Relaxed structures: Fm-3m Al(100) on I23 Bi12SiO20(100)

13 cells of Al(100) on 1 of Bi12SiO20(100), with [05-1] along [001]; the film is strained by −0.7% and −0.7% in the plane and +0.9% along its normal. The learned potential PET-MAD placed the film on the substrate, for up to three pairs of terminations. DFT then relaxed up to 6 Å on each side of the interface, with the rest of the substrate held and the rest of the film rigid, and the same atoms of each slab alone.

The interface (Al78Bi48O80Si4), relaxed in r2SCAN+rVV10:
210
Lattice="10.0701 0 0 0 10.0701 0 0 0 44.8" pbc="T T F"
O 3.43 5.036 6.579
O 6.629 5.035 6.572
Bi 5.091 3.385 7.02
Bi 4.966 6.693 7.02
Bi 3.247 0.26 7.076
Bi 6.817 9.823 7.071
O 2.206 2.104 7.397
O 7.863 7.978 7.382
O 9.871 3.733 7.52
O 0.202 6.356 7.504
O 4.95 1.27 7.742
O 5.116 8.808 7.734
Bi 8.121 4.931 8.081
Bi 1.935 5.154 8.087
O 6.984 3.032 8.216
O 3.082 7.051 8.214
Bi 0.284 1.905 8.328
Bi 9.781 8.179 8.321
O 7.598 0.174 8.942
O 2.467 9.903 8.945
O 5.77 6.122 9.047
O 4.301 3.952 9.051
Bi 6.812 1.932 10.047
Bi 3.257 8.147 10.048
O 1.314 2.554 10.095
Si 5.035 5.039 10.063
O 8.752 7.517 10.087
O 8.755 2.581 10.347
O 1.312 7.495 10.342
Bi 3.248 1.754 10.351
Bi 6.82 8.319 10.352
O 6.081 4.226 11.015
O 3.986 5.856 11.008
O 2.44 0.165 11.576
O 7.633 9.905 11.577
Bi 9.924 1.759 12.022
Bi 1.828 4.889 11.953
Bi 8.242 5.181 11.953
Bi 0.146 8.312 12.022
O 3.048 3.048 12.181
O 7.022 7.022 12.181
O 5.168 1.341 12.67
O 4.902 8.729 12.67
O 0.133 3.695 12.753
O 9.937 6.376 12.753
O 8.083 1.987 13.242
O 1.987 8.083 13.242
Bi 4.889 3.276 13.402
Bi 5.181 6.794 13.402
Bi 6.863 0.146 13.471
Bi 3.207 9.924 13.471
O 7.511 4.902 13.889
O 2.559 5.168 13.889
O 0.953 0.953 14.277
O 9.117 9.117 14.277
O 3.695 2.476 15.096
Bi 8.312 3.207 15.083
Bi 1.759 6.863 15.083
O 6.376 7.594 15.096
Si 0 0 15.229
O 6.376 2.476 15.362
Bi 1.759 3.207 15.375
Bi 8.311 6.863 15.375
O 3.695 7.594 15.362
O 9.117 0.953 16.182
O 0.953 9.117 16.182
O 2.559 4.902 16.57
O 7.511 5.168 16.57
Bi 3.207 0.146 16.988
Bi 6.863 9.924 16.988
Bi 5.181 3.276 17.057
Bi 4.889 6.794 17.057
O 1.987 1.987 17.216
O 8.083 8.083 17.216
O 9.937 3.695 17.705
O 0.133 6.376 17.705
O 4.902 1.341 17.788
O 5.168 8.729 17.788
O 7.022 3.048 18.277
O 3.048 7.022 18.277
Bi 0.146 1.759 18.437
Bi 9.924 8.311 18.437
Bi 8.242 4.889 18.506
Bi 1.828 5.181 18.506
O 7.594 0.133 18.924
O 2.476 9.937 18.924
O 4.082 4.082 19.312
O 5.988 5.988 19.312
Bi 6.794 1.828 20.119
O 1.341 2.559 20.131
O 8.729 7.511 20.131
Bi 3.276 8.242 20.119
Si 5.035 5.035 20.264
Bi 3.276 1.828 20.41
O 8.729 2.559 20.397
O 1.341 7.511 20.397
Bi 6.794 8.242 20.41
O 5.973 4.098 21.242
O 4.124 5.987 21.278
O 2.494 0.133 21.592
O 7.663 9.904 21.591
Bi 1.764 4.705 22.01
Bi 8.178 5.194 22.029
Bi 9.883 1.666 22.096
Bi 0.07 8.266 22.067
O 6.966 6.973 22.242
O 5.43 1.365 22.309
O 3.092 2.97 22.284
O 4.816 8.633 22.702
O 9.962 6.314 22.832
O 0.1 3.598 22.907
Bi 4.992 6.659 23.319
O 1.893 8.143 23.282
Bi 5.032 3.134 23.365
Bi 6.771 0.078 23.531
O 8.152 1.85 23.526
Bi 3.127 9.898 23.583
O 2.705 5.341 23.756
O 7.354 4.578 23.855
O 1.053 0.928 24.247
O 9.302 9.128 24.451
O 5.284 1.459 24.827
Bi 1.61 6.728 24.908
Bi 8.666 3.342 25.011
O 3.607 7.598 25.175
Si 0.107 0.123 25.273
Bi 8.198 7.252 26.001
O 9.301 1.154 26.222
Bi 2.693 2.894 26.226
Al 5.468 1.793 26.518
O 6.904 2.896 26.463
O 1.066 9.428 26.504
Al 3.989 7.387 26.868
O 5.132 5.949 26.997
Al 2.212 0.377 27.661
Al 0.231 8.232 27.779
Al 4.419 4.526 27.917
Al 4.939 9.666 27.858
Al 9.314 1.407 28.001
Al 0.817 3.768 28.128
Al 7.142 3.262 28.188
Al 8.784 5.476 28.184
Al 2.043 6.212 28.209
Al 6.304 6.75 28.155
Al 7.661 9.156 28.159
Al 1.229 1.792 29.934
Al 5.052 2.67 29.912
Al 7.354 1.131 30
Al 1.927 8.15 30.032
Al 9.684 9.625 30.018
Al 3.566 0.316 30.058
Al 8.967 3.405 30.136
Al 2.733 4.148 30.058
Al 6.612 5.009 30.145
Al 4.207 6.537 30.076
Al 0.394 5.758 30.229
Al 8.212 7.301 30.158
Al 5.844 8.785 30.162
Al 5.456 0.705 32.117
Al 9.314 1.474 32.077
Al 3.126 2.246 32.105
Al 6.991 3.002 32.106
Al 4.678 4.554 32.105
Al 2.363 6.113 32.146
Al 0.037 7.695 32.126
Al 3.872 8.446 32.127
Al 7.795 9.245 32.121
Al 1.567 10.014 32.093
Al 0.814 3.773 32.15
Al 8.534 5.337 32.185
Al 6.225 6.901 32.17
Al 3.512 0.309 34.117
Al 7.386 1.084 34.117
Al 1.189 1.859 34.117
Al 5.062 2.633 34.117
Al 8.935 3.408 34.117
Al 2.738 4.182 34.117
Al 6.611 4.957 34.117
Al 0.414 5.732 34.117
Al 4.287 6.506 34.117
Al 8.16 7.281 34.117
Al 1.963 8.056 34.117
Al 5.836 8.83 34.117
Al 9.709 9.605 34.117
Al 5.449 0.697 36.142
Al 9.322 1.471 36.142
Al 3.125 2.246 36.142
Al 6.998 3.021 36.142
Al 0.801 3.795 36.142
Al 4.674 4.57 36.142
Al 8.547 5.345 36.142
Al 2.35 6.119 36.142
Al 6.223 6.894 36.142
Al 0.027 7.668 36.142
Al 3.9 8.443 36.142
Al 7.773 9.218 36.142
Al 1.576 9.992 36.142
Al 3.514 0.308 38.183
Al 7.387 1.083 38.183
Al 1.19 1.857 38.183
Al 5.063 2.632 38.183
Al 8.936 3.406 38.183
Al 2.739 4.181 38.183
Al 6.612 4.956 38.183
Al 0.415 5.73 38.183
Al 4.289 6.505 38.183
Al 8.162 7.279 38.183
Al 1.965 8.054 38.183
Al 5.838 8.829 38.183
Al 9.711 9.603 38.183

The strained slab of Fm-3m Al(100) alone (Al78), relaxed in r2SCAN+rVV10:
78
Lattice="10.0701 0 0 0 10.0701 0 0 0 24" pbc="T T F"
Al 5.417 0.581 7.047
Al 9.29 1.356 7.047
Al 3.093 2.13 7.047
Al 6.966 2.905 7.047
Al 0.769 3.679 7.047
Al 4.643 4.454 7.047
Al 8.516 5.229 7.047
Al 2.319 6.003 7.047
Al 6.192 6.778 7.047
Al 10.065 7.553 7.047
Al 3.868 8.327 7.047
Al 7.741 9.102 7.047
Al 1.544 9.876 7.047
Al 3.48 0.194 9.05
Al 7.354 0.968 9.05
Al 1.157 1.743 9.05
Al 5.03 2.518 9.05
Al 8.903 3.292 9.05
Al 2.706 4.067 9.05
Al 6.579 4.841 9.05
Al 0.382 5.616 9.05
Al 4.255 6.391 9.05
Al 8.128 7.165 9.05
Al 1.931 7.94 9.05
Al 5.804 8.714 9.05
Al 9.678 9.489 9.05
Al 5.417 0.581 11.044
Al 9.29 1.356 11.044
Al 3.093 2.13 11.044
Al 6.966 2.905 11.044
Al 0.769 3.679 11.044
Al 4.642 4.454 11.044
Al 8.515 5.229 11.044
Al 2.318 6.003 11.044
Al 6.191 6.778 11.044
Al 10.065 7.553 11.044
Al 3.868 8.327 11.044
Al 7.741 9.102 11.044
Al 1.544 9.876 11.044
Al 3.48 0.194 13.014
Al 7.353 0.968 13.014
Al 1.156 1.743 13.014
Al 5.029 2.518 13.014
Al 8.902 3.292 13.014
Al 2.705 4.067 13.014
Al 6.579 4.841 13.014
Al 0.382 5.616 13.014
Al 4.255 6.391 13.014
Al 8.128 7.165 13.014
Al 1.931 7.94 13.014
Al 5.804 8.714 13.014
Al 9.677 9.489 13.014
Al 5.416 0.581 15.039
Al 9.29 1.356 15.039
Al 3.092 2.13 15.039
Al 6.966 2.905 15.039
Al 0.769 3.679 15.039
Al 4.642 4.454 15.039
Al 8.515 5.229 15.039
Al 2.318 6.003 15.039
Al 6.191 6.778 15.039
Al 10.064 7.552 15.039
Al 3.867 8.327 15.039
Al 7.74 9.102 15.039
Al 1.543 9.876 15.039
Al 3.481 0.192 17.079
Al 7.355 0.967 17.079
Al 1.158 1.741 17.079
Al 5.031 2.516 17.079
Al 8.904 3.29 17.079
Al 2.707 4.065 17.079
Al 6.58 4.84 17.079
Al 0.383 5.614 17.079
Al 4.256 6.389 17.079
Al 8.129 7.164 17.079
Al 1.932 7.938 17.079
Al 5.805 8.713 17.079
Al 9.678 9.487 17.079

The interface (Al78Bi48O80Si4), relaxed in r2SCAN+rVV10:
210
Lattice="10.0701 0 0 0 10.0701 0 0 0 46.08" pbc="T T F"
O 1.05 0.925 7.002
O 9.021 9.145 7.006
Bi 1.942 2.804 7.705
Bi 8.13 7.266 7.709
O 3.871 2.192 7.777
O 6.205 7.884 7.781
Si 0.003 10.068 7.821
Bi 8.55 3.182 8.094
Bi 1.527 6.895 8.097
O 6.724 2.287 8.269
O 3.35 7.792 8.27
O 9.204 1.03 8.792
O 0.873 9.037 8.796
O 2.469 4.995 8.912
O 7.609 5.076 8.914
Bi 3.289 0.095 9.422
Bi 5.146 3.193 9.358
Bi 4.928 6.878 9.357
Bi 6.779 9.98 9.419
O 1.922 2.064 9.711
O 8.147 8.005 9.716
O 9.557 3.497 10.027
O 0.516 6.58 10.029
O 4.959 1.317 10.297
O 5.113 8.755 10.295
O 6.861 3.217 10.947
O 3.216 6.858 10.94
Bi 0.151 1.693 10.963
Bi 8.045 4.952 10.986
Bi 2.028 5.126 10.984
Bi 9.917 8.382 10.962
O 7.594 0.161 11.379
O 2.476 9.911 11.381
O 4.025 4.117 11.819
O 6.045 5.954 11.822
Bi 6.794 1.828 12.613
O 1.341 2.559 12.625
O 8.729 7.511 12.625
Bi 3.276 8.242 12.613
Si 5.035 5.035 12.758
Bi 3.276 1.828 12.904
O 8.729 2.559 12.891
O 1.341 7.511 12.891
Bi 6.794 8.242 12.904
O 5.988 4.082 13.711
O 4.082 5.988 13.711
O 2.476 0.133 14.099
O 7.594 9.937 14.099
Bi 1.828 4.889 14.517
Bi 8.242 5.181 14.517
Bi 9.924 1.759 14.586
Bi 0.146 8.312 14.586
O 3.048 3.048 14.745
O 7.022 7.022 14.745
O 5.168 1.341 15.234
O 4.902 8.729 15.234
O 0.133 3.695 15.318
O 9.937 6.376 15.318
O 8.083 1.987 15.806
O 1.987 8.083 15.806
Bi 6.863 0.146 16.035
Bi 4.889 3.276 15.966
Bi 5.181 6.794 15.966
Bi 3.207 9.924 16.035
O 7.511 4.902 16.453
O 2.559 5.168 16.453
O 0.953 0.953 16.841
O 9.117 9.117 16.841
Bi 8.312 3.207 17.648
Bi 1.759 6.863 17.648
O 3.695 2.476 17.66
O 6.376 7.594 17.66
Si 0 0 17.793
O 6.376 2.476 17.927
Bi 1.759 3.207 17.939
Bi 8.311 6.863 17.939
O 3.695 7.594 17.927
O 9.117 0.953 18.746
O 0.953 9.117 18.746
O 2.559 4.902 19.134
O 7.511 5.168 19.134
Bi 3.207 0.146 19.552
Bi 5.181 3.276 19.621
Bi 4.889 6.794 19.621
Bi 6.863 9.924 19.552
O 1.987 1.987 19.78
O 8.083 8.083 19.78
O 9.937 3.695 20.269
O 0.133 6.376 20.269
O 4.902 1.341 20.352
O 5.168 8.729 20.352
O 7.022 3.048 20.841
O 3.048 7.022 20.841
Bi 0.146 1.759 21.001
Bi 9.924 8.311 21.001
Bi 8.242 4.889 21.07
Bi 1.828 5.181 21.07
O 7.539 0.118 21.523
O 2.433 9.922 21.456
O 4.135 4.081 21.846
O 5.98 6.054 21.761
Bi 6.599 1.855 22.658
O 1.201 2.551 22.738
Si 5.111 5.05 22.73
O 8.801 7.439 22.692
Bi 3.324 8.3 22.671
Bi 3.128 1.815 22.935
O 1.4 7.457 22.891
Bi 6.89 8.175 23.001
O 8.504 2.465 23.332
O 6.192 4.106 23.53
O 4.176 5.949 23.747
O 2.533 10.023 24.056
O 7.841 9.717 24.238
Bi 9.656 1.143 24.483
O 9.919 5.47 24.603
Bi 0.261 7.523 24.637
O 6.887 6.693 24.849
O 2.925 2.413 25
Bi 7.778 4.741 25.113
O 4.821 8.658 25.12
O 5.47 1.129 25.185
Bi 1.653 4.304 25.392
Bi 4.765 6.672 25.751
O 2.149 7.048 25.826
Bi 3.532 0.45 25.882
O 0.139 2.891 25.871
Bi 6.766 9.776 26.162
O 8.504 1.147 26.324
Bi 5.317 3.386 27.062
Al 9.435 2.23 27.392
O 8.159 5.51 27.446
O 1.249 5.135 27.491
Al 1.905 6.816 27.568
Al 8.203 6.979 28.401
Al 7.735 4.099 28.493
Al 1.285 0.917 28.896
Al 0.217 8.493 28.91
Al 3.329 8.906 28.93
Al 5.396 1.156 28.974
Al 3.098 2.921 29.017
Al 0.65 4.314 28.963
Al 4.495 5.354 29.015
Al 5.789 7.804 28.95
Al 7.728 9.848 29.132
Al 6.552 5.653 30.763
Al 0.298 6.417 30.79
Al 3.379 0.976 30.898
Al 7.287 1.829 30.869
Al 4.977 3.318 30.923
Al 8.826 4.114 30.928
Al 2.588 4.894 30.912
Al 9.583 0.279 30.972
Al 1.045 2.545 31.025
Al 4.098 7.225 31.018
Al 8.043 7.942 30.997
Al 1.796 8.745 31.097
Al 5.697 9.511 31.083
Al 8.438 6.03 32.938
Al 1.449 0.631 33.028
Al 5.319 1.421 32.996
Al 9.169 2.171 32.996
Al 3.013 2.954 32.966
Al 6.866 3.736 32.97
Al 0.667 4.507 32.994
Al 4.537 5.264 32.98
Al 2.18 6.807 33.005
Al 6.087 7.555 32.99
Al 9.936 8.374 33.011
Al 3.764 9.133 33.046
Al 7.63 9.928 33.008
Al 9.572 0.235 34.984
Al 3.375 1.01 34.984
Al 7.248 1.785 34.984
Al 1.051 2.559 34.984
Al 4.925 3.334 34.984
Al 8.798 4.108 34.984
Al 2.601 4.883 34.984
Al 6.474 5.658 34.984
Al 0.277 6.432 34.984
Al 4.15 7.207 34.984
Al 8.023 7.982 34.984
Al 1.826 8.756 34.984
Al 5.699 9.531 34.984
Al 1.439 0.623 37.009
Al 5.312 1.397 37.009
Al 9.185 2.172 37.009
Al 2.988 2.947 37.009
Al 6.861 3.721 37.009
Al 0.664 4.496 37.009
Al 4.537 5.271 37.009
Al 8.41 6.045 37.009
Al 2.213 6.82 37.009
Al 6.086 7.594 37.009
Al 9.959 8.369 37.009
Al 3.762 9.144 37.009
Al 7.636 9.918 37.009
Al 9.574 0.234 39.05
Al 3.377 1.008 39.05
Al 7.25 1.783 39.05
Al 1.053 2.558 39.05
Al 4.926 3.332 39.05
Al 8.799 4.107 39.05
Al 2.602 4.882 39.05
Al 6.475 5.656 39.05
Al 0.278 6.431 39.05
Al 4.151 7.205 39.05
Al 8.024 7.98 39.05
Al 1.827 8.755 39.05
Al 5.701 9.529 39.05
